Relaxed structures from a DFT study of La in place of Ga at the 180° domain wall on (10-10) in wurtzite GaN

They can include metastable forms and reference structures, such as a clean host or a free molecule. Learned potentials proposed many of the starting structures, and made any amorphous part.

The defect with the wall at one place (Ga107LaN108), relaxed in r2SCAN+rVV10:
216
Lattice="10.3488 0 0 0 9.5308 0 0.0003 1.5883 24.8542" pbc="T T T"
N 2.862 2.293 0.971
Ga 4.84 2.294 0.98
N 8.034 2.294 0.966
Ga 10.013 2.292 0.97
N 2.862 5.474 0.97
Ga 4.84 5.473 0.98
N 8.034 5.473 0.967
Ga 10.013 5.474 0.971
N 2.862 8.648 0.973
Ga 4.84 8.648 0.982
N 8.034 8.648 0.969
Ga 10.013 8.648 0.977
Ga 2.232 0.706 1.846
Ga 7.406 0.706 1.844
N 0.294 3.883 1.839
Ga 2.233 3.883 1.839
Ga 7.405 3.883 1.839
Ga 2.232 7.06 1.846
Ga 7.406 7.06 1.845
N 0.293 0.707 1.853
N 5.467 0.706 1.864
N 5.467 3.883 1.859
N 0.293 7.059 1.854
N 5.467 7.06 1.864
N 2.868 0.707 3.687
Ga 4.812 0.706 3.697
N 8.042 0.707 3.686
Ga 9.987 0.708 3.684
N 2.87 3.883 3.678
Ga 4.812 3.883 3.691
N 8.04 3.883 3.679
Ga 9.985 3.883 3.664
N 2.868 7.06 3.688
Ga 4.812 7.06 3.697
N 8.042 7.059 3.687
Ga 9.987 7.058 3.685
N 0.282 2.306 4.571
Ga 2.231 2.299 4.591
N 5.454 2.297 4.6
Ga 7.401 2.297 4.593
N 0.282 5.46 4.571
Ga 2.231 5.467 4.591
N 5.454 5.47 4.6
Ga 7.401 5.469 4.593
N 0.283 8.649 4.58
Ga 2.231 8.649 4.597
N 5.455 8.649 4.605
Ga 7.404 8.649 4.596
N 2.869 2.302 6.423
Ga 4.814 2.299 6.433
N 8.036 2.302 6.428
Ga 9.983 2.319 6.394
Ga 9.983 5.447 6.394
N 2.869 5.464 6.424
Ga 4.814 5.468 6.433
N 8.036 5.465 6.428
N 2.864 8.649 6.436
Ga 4.813 8.649 6.439
N 8.044 8.649 6.431
Ga 9.994 8.649 6.41
N 0.277 0.74 7.266
Ga 2.222 0.717 7.332
N 5.457 0.71 7.345
Ga 7.402 0.709 7.338
N 0.277 3.883 7.347
Ga 2.228 3.883 7.348
N 0.277 7.027 7.266
Ga 2.222 7.05 7.332
N 5.457 7.057 7.345
Ga 7.402 7.058 7.338
N 5.449 3.883 7.359
Ga 7.397 3.883 7.351
Ga 9.995 0.731 9.085
Ga 9.995 7.036 9.084
N 2.877 0.743 9.161
Ga 4.807 0.731 9.174
N 8.035 0.699 9.183
N 2.856 3.883 9.187
Ga 4.81 3.883 9.195
N 8.042 3.884 9.186
Ga 9.99 3.883 9.186
N 2.877 7.024 9.161
Ga 4.807 7.036 9.174
N 8.035 7.068 9.183
N 0.393 8.649 9.748
Ga 2.28 8.649 10.016
N 0.26 2.28 10.111
Ga 2.214 2.296 10.103
N 5.458 2.298 10.114
Ga 7.401 2.294 10.094
N 0.26 5.487 10.111
Ga 2.214 5.47 10.103
N 5.458 5.469 10.113
Ga 7.401 5.473 10.094
N 5.364 8.649 10.087
Ga 7.301 8.649 10.062
N 2.883 2.323 11.928
N 8.033 2.28 11.94
N 2.883 5.444 11.928
N 8.033 5.487 11.94
N 2.783 8.649 11.939
N 7.699 8.649 11.934
La 10.014 8.648 11.938
Ga 4.805 2.32 11.953
Ga 9.981 2.341 11.976
Ga 4.805 5.447 11.953
Ga 9.981 5.425 11.976
Ga 4.775 8.649 11.961
Ga 2.227 3.883 12.837
Ga 7.427 3.883 12.833
Ga 7.296 7.034 12.835
Ga 7.296 10.264 12.835
N 0.253 3.883 12.86
N 5.458 3.883 12.853
Ga 2.315 7.003 12.893
N 5.328 7.04 12.882
Ga 2.314 10.295 12.892
N 5.328 10.257 12.882
N 0.386 0.966 13.01
N 0.387 6.8 13.011
Ga 0.336 3.883 14.806
N 2.317 3.883 14.785
Ga 5.534 3.883 14.798
N 7.513 3.883 14.775
N 2.388 7.065 14.84
Ga 5.488 7.054 14.822
N 7.477 7.054 14.773
N 2.388 10.233 14.84
Ga 5.488 10.244 14.822
N 7.477 10.243 14.773
Ga 0.41 7.006 14.887
Ga 0.409 10.291 14.886
Ga 8.127 8.649 15.642
Ga 2.965 2.315 15.693
N 4.902 2.313 15.703
Ga 8.127 2.291 15.665
N 10.064 2.32 15.744
N 10.064 5.446 15.744
Ga 2.966 5.452 15.693
N 4.902 5.454 15.703
Ga 8.128 5.475 15.665
Ga 2.984 8.649 15.715
N 4.914 8.649 15.713
N 10.081 8.649 15.67
N 2.32 2.301 17.532
Ga 5.552 2.299 17.535
N 7.494 2.296 17.512
N 2.32 5.465 17.532
Ga 5.552 5.467 17.535
N 7.494 5.471 17.512
Ga 0.368 8.649 17.527
N 2.315 8.649 17.538
Ga 5.564 8.649 17.538
N 7.508 8.649 17.5
Ga 0.373 2.309 17.559
Ga 0.373 5.457 17.56
Ga 2.96 3.883 18.447
N 4.907 3.883 18.444
Ga 8.129 3.883 18.429
Ga 2.957 7.058 18.437
N 4.907 7.06 18.435
Ga 8.133 7.06 18.422
N 10.081 7.061 18.438
Ga 2.957 10.239 18.437
N 4.907 10.237 18.435
Ga 8.133 10.237 18.421
N 10.081 10.236 18.438
N 10.075 3.883 18.47
Ga 0.367 3.883 20.291
N 2.316 3.883 20.278
Ga 5.542 3.883 20.276
N 7.489 3.883 20.265
Ga 0.367 7.062 20.272
N 2.316 7.059 20.271
Ga 5.542 7.059 20.27
N 7.491 7.061 20.258
Ga 0.368 10.235 20.272
N 2.316 10.238 20.27
Ga 5.542 10.238 20.27
N 7.491 10.236 20.257
Ga 2.959 2.293 21.177
N 4.903 2.293 21.182
Ga 8.132 2.293 21.167
N 10.076 2.289 21.184
Ga 2.959 5.473 21.177
N 4.903 5.473 21.182
Ga 8.132 5.473 21.167
N 10.076 5.476 21.184
Ga 2.959 8.649 21.172
N 4.904 8.649 21.178
Ga 8.133 8.649 21.165
N 10.077 8.649 21.179
Ga 0.364 2.291 23.022
N 2.303 2.293 23.009
Ga 5.538 2.293 23.022
N 7.477 2.293 23.001
Ga 0.364 5.474 23.022
N 2.303 5.472 23.009
Ga 5.538 5.472 23.022
N 7.477 5.472 23.001
Ga 0.364 8.649 23.018
N 2.304 8.649 23.005
Ga 5.538 8.649 23.019
N 7.477 8.649 22.999
Ga 2.931 3.882 23.887
N 4.91 3.883 23.895
Ga 8.104 3.882 23.88
N 10.082 3.882 23.888
Ga 2.931 7.061 23.887
N 4.91 7.061 23.895
Ga 8.104 7.061 23.881
N 10.082 7.062 23.89
Ga 2.931 10.236 23.888
N 4.91 10.236 23.897
Ga 8.104 10.236 23.883
N 10.083 10.235 23.894

The defect with the wall at one place (Ga107LaN108), relaxed in r2SCAN+rVV10:
216
Lattice="10.3488 0 0 0 9.5308 0 0.0003 1.5883 24.8542" pbc="T T T"
N 2.865 2.293 0.968
Ga 4.842 2.294 0.978
N 8.037 2.294 0.968
Ga 10.016 2.293 0.972
N 2.865 5.474 0.969
Ga 4.843 5.473 0.978
N 8.037 5.473 0.968
Ga 10.016 5.475 0.973
N 2.865 8.648 0.971
Ga 4.843 8.648 0.98
N 8.037 8.649 0.971
Ga 10.016 8.648 0.979
Ga 2.236 0.706 1.845
Ga 7.409 0.707 1.846
N 0.298 3.883 1.841
Ga 2.237 3.883 1.839
Ga 7.408 3.883 1.84
Ga 2.236 7.06 1.846
Ga 7.409 7.06 1.847
N 0.296 0.707 1.854
N 5.47 0.706 1.862
N 5.47 3.883 1.857
N 0.297 7.06 1.856
N 5.47 7.06 1.863
N 2.872 0.707 3.687
Ga 4.816 0.706 3.696
N 8.046 0.707 3.688
Ga 9.992 0.708 3.686
N 2.874 3.883 3.677
Ga 4.817 3.883 3.69
N 8.044 3.883 3.681
Ga 9.989 3.883 3.666
N 2.873 7.06 3.687
Ga 4.816 7.06 3.697
N 8.046 7.059 3.689
Ga 9.992 7.058 3.687
N 0.286 2.306 4.573
Ga 2.236 2.299 4.591
N 5.459 2.297 4.599
Ga 7.406 2.297 4.595
N 0.286 5.46 4.574
Ga 2.236 5.467 4.591
N 5.459 5.47 4.599
Ga 7.406 5.469 4.596
N 0.288 8.649 4.582
Ga 2.236 8.649 4.597
N 5.459 8.649 4.604
Ga 7.409 8.649 4.599
N 2.874 2.302 6.423
Ga 4.82 2.299 6.431
N 8.041 2.302 6.431
Ga 9.988 2.319 6.397
Ga 9.988 5.447 6.397
N 2.874 5.464 6.424
Ga 4.82 5.467 6.432
N 8.041 5.465 6.432
N 2.869 8.649 6.436
Ga 4.819 8.649 6.438
N 8.049 8.649 6.434
Ga 9.999 8.649 6.412
N 0.283 0.74 7.269
Ga 2.228 0.717 7.333
N 5.463 0.711 7.343
Ga 7.409 0.709 7.343
Ga 2.234 3.883 7.348
N 0.283 7.027 7.269
Ga 2.228 7.05 7.333
N 5.463 7.056 7.343
Ga 7.409 7.058 7.343
N 0.282 3.883 7.352
N 5.456 3.883 7.358
Ga 7.403 3.883 7.356
Ga 10 0.731 9.086
Ga 10 7.036 9.086
N 2.882 0.743 9.161
Ga 4.812 0.732 9.17
N 8.041 0.698 9.189
N 2.862 3.883 9.186
Ga 4.816 3.883 9.192
N 8.047 3.883 9.192
Ga 9.993 3.883 9.19
N 2.882 7.024 9.161
Ga 4.812 7.035 9.17
N 8.041 7.068 9.189
N 0.402 8.649 9.752
Ga 2.291 8.649 10.023
N 0.267 2.279 10.117
Ga 2.224 2.297 10.107
N 5.465 2.298 10.111
Ga 7.412 2.293 10.109
N 0.267 5.487 10.117
Ga 2.224 5.469 10.107
N 5.465 5.468 10.111
Ga 7.412 5.474 10.109
N 5.367 8.649 10.08
Ga 7.303 8.649 10.073
N 2.879 2.322 11.932
Ga 4.81 2.317 11.942
N 2.879 5.445 11.932
Ga 4.81 5.449 11.942
N 2.784 8.649 11.943
N 7.689 8.649 11.945
La 10.003 8.648 11.925
N 8.034 2.282 11.953
Ga 9.993 2.34 11.979
Ga 9.993 5.426 11.979
N 8.034 5.485 11.953
Ga 4.791 8.649 11.95
N 0.273 3.883 12.894
Ga 2.213 3.883 12.867
N 5.461 3.883 12.878
Ga 7.402 3.883 12.866
Ga 2.283 7.001 12.907
N 5.361 7.038 12.891
Ga 7.294 7.035 12.88
Ga 2.283 10.296 12.907
N 5.361 10.259 12.891
Ga 7.294 10.262 12.88
N 0.393 0.96 13.051
N 0.393 6.806 13.051
N 2.867 3.883 14.709
Ga 4.812 3.883 14.722
N 8.054 3.883 14.7
Ga 9.996 3.883 14.744
N 8.046 7.057 14.692
N 8.046 10.24 14.692
Ga 9.996 7.005 14.797
N 2.884 7.055 14.753
Ga 4.808 7.055 14.755
N 2.884 10.242 14.753
Ga 4.808 10.242 14.755
Ga 9.996 10.292 14.797
Ga 2.235 2.303 15.618
N 5.449 2.303 15.61
Ga 7.425 2.3 15.595
Ga 2.235 5.463 15.618
N 5.449 5.463 15.611
Ga 7.425 5.466 15.595
N 0.253 8.649 15.613
Ga 2.238 8.649 15.605
N 5.459 8.649 15.605
Ga 7.434 8.649 15.589
N 0.257 2.329 15.686
N 0.257 5.437 15.687
N 7.501 2.296 17.537
N 7.501 5.471 17.537
N 2.318 8.648 17.546
Ga 5.527 8.648 17.547
N 7.507 8.649 17.533
Ga 0.351 2.309 17.602
N 2.33 2.298 17.56
Ga 5.521 2.297 17.552
Ga 0.351 5.458 17.602
N 2.33 5.468 17.56
Ga 5.521 5.469 17.552
Ga 0.342 8.648 17.562
Ga 2.96 3.883 18.434
N 4.898 3.883 18.44
Ga 8.125 3.883 18.422
Ga 2.955 7.062 18.421
N 4.896 7.062 18.431
Ga 8.128 7.059 18.416
N 10.067 7.062 18.449
Ga 2.955 10.235 18.421
N 4.896 10.235 18.431
Ga 8.128 10.238 18.416
N 10.067 10.235 18.449
N 10.061 3.883 18.483
Ga 0.37 3.883 20.302
N 2.316 3.883 20.274
Ga 5.544 3.883 20.277
N 7.488 3.883 20.265
Ga 0.37 7.063 20.282
N 2.316 7.061 20.265
Ga 5.543 7.061 20.27
N 7.489 7.06 20.259
Ga 0.37 10.234 20.282
N 2.316 10.236 20.264
Ga 5.543 10.237 20.27
N 7.489 10.237 20.258
Ga 2.957 2.292 21.17
N 4.902 2.293 21.177
Ga 8.13 2.293 21.166
N 10.075 2.289 21.188
Ga 2.957 5.474 21.17
N 4.902 5.473 21.177
Ga 8.13 5.473 21.166
N 10.076 5.477 21.188
Ga 2.957 8.649 21.168
N 4.903 8.649 21.175
Ga 8.13 8.649 21.164
N 10.075 8.649 21.183
Ga 0.365 2.291 23.025
N 2.304 2.293 23.006
Ga 5.539 2.293 23.019
N 7.478 2.293 23.002
Ga 0.365 5.474 23.025
N 2.305 5.473 23.006
Ga 5.539 5.472 23.019
N 7.478 5.472 23.002
Ga 0.365 8.649 23.022
N 2.304 8.649 23.003
Ga 5.539 8.649 23.017
N 7.478 8.649 23
Ga 2.933 3.883 23.884
N 4.911 3.883 23.892
Ga 8.104 3.883 23.881
N 10.083 3.882 23.89
Ga 2.933 7.062 23.885
N 4.912 7.061 23.893
Ga 8.104 7.061 23.882
N 10.083 7.063 23.892
Ga 2.933 10.236 23.886
N 4.911 10.236 23.894
Ga 8.105 10.236 23.884
N 10.084 10.235 23.896
